Relaxed surfaces of PPd6As2 (I4/mmm)

Miller indices refer to the conventional cell with roughly a = 4.0 Å, c = 18.0 Å. A slab's termination, or an adsorbate's site, needn't be the most stable one. Unless it was free, the lattice is the bulk crystal's, which may come from another functional.

A (103) slab (6 As, 3 P and 18 Pd atoms), relaxed in RPBE:
27
Lattice="3.9902 0 0 -1.9951 11.1285 0 0 0 23.6621" pbc="T T F"
Pd 0 0.185 7.667
Pd 0.001 7.998 7.865
As 1.995 1.653 7.991
Pd 0 3.04 8.104
As 0.001 5.452 8.329
P 1.996 9.099 8.507
Pd 1.996 6.685 9.282
Pd 0 10.407 9.307
Pd 1.994 3.108 10.149
Pd 0 0.9 10.745
Pd 0 5.561 10.922
Pd 1.995 9.064 10.888
As 0 3.11 11.793
P 1.995 6.836 11.831
As 0 10.563 11.869
Pd 0 8.112 12.74
Pd 1.996 4.609 12.774
Pd 1.996 1.644 12.917
Pd 1.996 10.565 13.513
Pd 0 3.266 14.355
Pd 1.994 6.988 14.38
P 1.995 4.574 15.155
As -0.001 8.22 15.334
Pd 0 10.632 15.558
As 0 0.891 15.671
Pd -0.001 5.675 15.797
Pd 1.995 2.359 15.995

A (103) slab with C added as an adsorbate (12 As, 1 C, 6 P and 36 Pd atoms), relaxed in RPBE with the first 34 atoms held:
55
Lattice="7.9804 0 0 -1.9951 11.1285 0 0 0 23.6621" pbc="T T F"
Pd 0 0.185 6.417
Pd 3.99 0.185 6.417
Pd 0.001 7.998 6.615
Pd 3.991 7.998 6.615
As 1.995 1.653 6.741
As 5.985 1.653 6.741
Pd 0 3.04 6.854
Pd 3.99 3.04 6.854
As 0.001 5.452 7.079
As 3.991 5.452 7.079
P 1.996 9.099 7.257
P 5.986 9.099 7.257
Pd 1.996 6.685 8.032
Pd 5.986 6.685 8.032
Pd 0 10.407 8.057
Pd 3.99 10.407 8.057
Pd 1.994 3.108 8.899
Pd 5.985 3.108 8.899
Pd 0 0.9 9.495
Pd 3.99 0.9 9.495
Pd 1.995 9.064 9.638
Pd 5.985 9.064 9.638
Pd 0 5.561 9.672
Pd 3.991 5.561 9.672
As 0 3.11 10.543
As 3.99 3.11 10.543
P 1.995 6.836 10.581
P 5.985 6.836 10.581
As 0 10.563 10.619
As 3.99 10.563 10.619
Pd 1.996 4.609 11.524
Pd 5.986 4.609 11.524
Pd 0 8.112 11.49
Pd 3.99 8.112 11.49
Pd 1.928 1.623 11.716
Pd 6.057 1.619 11.712
Pd 5.992 10.386 12.321
Pd 1.995 10.685 12.279
Pd 3.986 3.336 13.059
Pd 2.003 6.984 13.149
Pd 5.974 6.997 13.134
Pd -0.001 3.323 13.165
P 1.984 4.601 13.92
P 5.992 4.592 13.913
As -0.001 0.999 14.147
As 0.001 8.225 14.063
As 3.986 8.202 14.082
C 2.002 10.965 14.321
Pd 0.038 10.645 14.367
Pd 3.959 10.631 14.358
Pd -0.011 5.72 14.576
Pd 3.999 5.662 14.589
Pd 2.079 2.373 14.748
Pd 5.897 2.366 14.746
As 3.981 1.1 15.764

A (103) slab with C added as an adsorbate (12 As, 1 C, 6 P and 36 Pd atoms), relaxed in RPBE with the first 34 atoms held:
55
Lattice="7.9804 0 0 -1.9951 11.1285 0 0 0 23.6621" pbc="T T F"
Pd 0 0.185 6.417
Pd 3.99 0.185 6.417
Pd 0.001 7.998 6.615
Pd 3.991 7.998 6.615
As 1.995 1.653 6.741
As 5.985 1.653 6.741
Pd 0 3.04 6.854
Pd 3.99 3.04 6.854
As 0.001 5.452 7.079
As 3.991 5.452 7.079
P 1.996 9.099 7.257
P 5.986 9.099 7.257
Pd 1.996 6.685 8.032
Pd 5.986 6.685 8.032
Pd 0 10.407 8.057
Pd 3.99 10.407 8.057
Pd 1.994 3.108 8.899
Pd 5.985 3.108 8.899
Pd 0 0.9 9.495
Pd 3.99 0.9 9.495
Pd 1.995 9.064 9.638
Pd 5.985 9.064 9.638
Pd 0 5.561 9.672
Pd 3.991 5.561 9.672
As 0 3.11 10.543
As 3.99 3.11 10.543
P 1.995 6.836 10.581
P 5.985 6.836 10.581
As 0 10.563 10.619
As 3.99 10.563 10.619
Pd 1.996 4.609 11.524
Pd 5.986 4.609 11.524
Pd 0 8.112 11.49
Pd 3.99 8.112 11.49
Pd 2.144 1.56 11.788
Pd 5.82 1.57 11.792
Pd 5.992 10.256 12.185
Pd 2.026 10.315 12.461
Pd -0.006 3.396 12.954
Pd 1.985 7.075 13.137
Pd 5.98 7.058 13.143
Pd 3.96 3.272 13.37
P 2.001 4.59 13.936
P 5.933 4.625 13.931
As -0.003 8.305 14.047
As 3.991 8.379 14.023
As 3.999 0.916 14.251
Pd -0.227 10.72 14.392
Pd 4.317 10.793 14.421
Pd -0.009 5.703 14.504
Pd 3.965 5.801 14.532
Pd 1.612 2.304 14.727
Pd 6.295 2.378 14.731
C -0.067 1.194 15.208
As -1.91 10.796 16.248

A (103) slab (12 As, 6 P and 36 Pd atoms), relaxed in RPBE with the first 34 atoms held:
54
Lattice="7.9804 0 0 -1.9951 11.1285 0 0 0 23.6621" pbc="T T F"
Pd 0 0.185 6.417
Pd 3.99 0.185 6.417
Pd 0.001 7.998 6.615
Pd 3.991 7.998 6.615
As 1.995 1.653 6.741
As 5.985 1.653 6.741
Pd 0 3.04 6.854
Pd 3.99 3.04 6.854
As 0.001 5.452 7.079
As 3.991 5.452 7.079
P 1.996 9.099 7.257
P 5.986 9.099 7.257
Pd 1.996 6.685 8.032
Pd 5.986 6.685 8.032
Pd 0 10.407 8.057
Pd 3.99 10.407 8.057
Pd 1.994 3.108 8.899
Pd 5.985 3.108 8.899
Pd 0 0.9 9.495
Pd 3.99 0.9 9.495
Pd 1.995 9.064 9.638
Pd 5.985 9.064 9.638
Pd 0 5.561 9.672
Pd 3.991 5.561 9.672
As 0 3.11 10.543
As 3.99 3.11 10.543
P 1.995 6.836 10.581
P 5.985 6.836 10.581
As 0 10.563 10.619
As 3.99 10.563 10.619
Pd 1.996 4.609 11.524
Pd 5.986 4.609 11.524
Pd 0 8.112 11.49
Pd 3.99 8.112 11.49
Pd 1.921 1.582 11.762
Pd 6.054 1.579 11.763
Pd 1.993 10.241 12.217
Pd 5.988 10.326 12.349
Pd 3.993 3.355 13.047
Pd 2.004 7.038 13.129
Pd 0 3.331 13.168
Pd 5.976 7.091 13.155
P 1.995 4.631 13.909
P 5.984 4.643 13.909
As 0.036 8.358 14.039
As 3.955 8.348 14.054
As -0.001 0.969 14.152
Pd 0.159 10.804 14.287
Pd 3.829 10.806 14.276
Pd 3.992 5.731 14.543
Pd -0.004 5.77 14.522
Pd 2.104 2.411 14.743
Pd 5.881 2.417 14.749
As 3.992 0.887 15.351

A (103) slab with CH3 added as an adsorbate (12 As, 1 C, 3 H, 6 P and 36 Pd atoms), relaxed in RPBE with the first 34 atoms held:
58
Lattice="7.9804 0 0 -1.9951 11.1285 0 0 0 23.6621" pbc="T T F"
Pd 0 0.185 6.417
Pd 3.99 0.185 6.417
Pd 0.001 7.998 6.615
Pd 3.991 7.998 6.615
As 1.995 1.653 6.741
As 5.985 1.653 6.741
Pd 0 3.04 6.854
Pd 3.99 3.04 6.854
As 0.001 5.452 7.079
As 3.991 5.452 7.079
P 1.996 9.099 7.257
P 5.986 9.099 7.257
Pd 1.996 6.685 8.032
Pd 5.986 6.685 8.032
Pd 0 10.407 8.057
Pd 3.99 10.407 8.057
Pd 1.994 3.108 8.899
Pd 5.985 3.108 8.899
Pd 0 0.9 9.495
Pd 3.99 0.9 9.495
Pd 1.995 9.064 9.638
Pd 5.985 9.064 9.638
Pd 0 5.561 9.672
Pd 3.991 5.561 9.672
As 0 3.11 10.543
As 3.99 3.11 10.543
P 1.995 6.836 10.581
P 5.985 6.836 10.581
As 0 10.563 10.619
As 3.99 10.563 10.619
Pd 1.996 4.609 11.524
Pd 5.986 4.609 11.524
Pd 0 8.112 11.49
Pd 3.99 8.112 11.49
Pd 2.012 1.612 11.708
Pd 5.967 1.61 11.711
Pd 5.983 10.217 12.217
Pd 1.998 10.376 12.357
Pd 0.002 3.393 13.044
Pd 5.998 7.04 13.127
Pd 1.984 7.08 13.146
Pd 3.991 3.279 13.181
P 1.998 4.623 13.917
P 5.982 4.613 13.92
As 4.018 8.352 14.034
As -0.024 8.347 14.054
As 3.992 0.952 14.236
Pd -0.153 10.783 14.288
Pd 4.144 10.781 14.3
Pd 0.002 5.733 14.545
Pd 3.988 5.76 14.498
Pd 1.86 2.392 14.732
Pd 6.125 2.387 14.731
As 0.005 0.814 15.483
C 0.013 0.527 17.473
H 5.784 10.597 17.661
H 1 0.788 17.871
H 7.217 1.152 17.93

A (103) slab with CH3 added as an adsorbate (12 As, 1 C, 3 H, 6 P and 36 Pd atoms), relaxed in RPBE with the first 34 atoms held:
58
Lattice="7.9804 0 0 -1.9951 11.1285 0 0 0 23.6621" pbc="T T F"
Pd 0 0.185 6.417
Pd 3.99 0.185 6.417
Pd 0.001 7.998 6.615
Pd 3.991 7.998 6.615
As 1.995 1.653 6.741
As 5.985 1.653 6.741
Pd 0 3.04 6.854
Pd 3.99 3.04 6.854
As 0.001 5.452 7.079
As 3.991 5.452 7.079
P 1.996 9.099 7.257
P 5.986 9.099 7.257
Pd 1.996 6.685 8.032
Pd 5.986 6.685 8.032
Pd 0 10.407 8.057
Pd 3.99 10.407 8.057
Pd 1.994 3.108 8.899
Pd 5.985 3.108 8.899
Pd 0 0.9 9.495
Pd 3.99 0.9 9.495
Pd 1.995 9.064 9.638
Pd 5.985 9.064 9.638
Pd 0 5.561 9.672
Pd 3.991 5.561 9.672
As 0 3.11 10.543
As 3.99 3.11 10.543
P 1.995 6.836 10.581
P 5.985 6.836 10.581
As 0 10.563 10.619
As 3.99 10.563 10.619
Pd 1.996 4.609 11.524
Pd 5.986 4.609 11.524
Pd 0 8.112 11.49
Pd 3.99 8.112 11.49
Pd 5.958 1.624 11.639
Pd 2.011 1.646 11.679
Pd 2.003 10.457 12.258
Pd 5.972 10.591 12.256
Pd -0.05 3.18 13.06
Pd 4.026 3.23 13.076
Pd 5.996 6.963 13.085
Pd 1.998 7.11 13.104
P 5.993 4.526 13.903
As -0.038 8.226 14.09
As 4.041 8.203 14.091
As 3.993 0.945 14.289
Pd 3.975 10.618 14.321
Pd 0.005 10.673 14.271
Pd 0.06 5.651 14.386
Pd 3.955 5.671 14.41
As -0.012 0.89 14.451
Pd 1.981 2.437 14.719
Pd 5.985 2.351 14.83
P 2.008 4.719 15.234
C 2.002 4.843 17.105
H 2.001 5.904 17.391
H 1.105 4.359 17.513
H 2.898 4.36 17.517
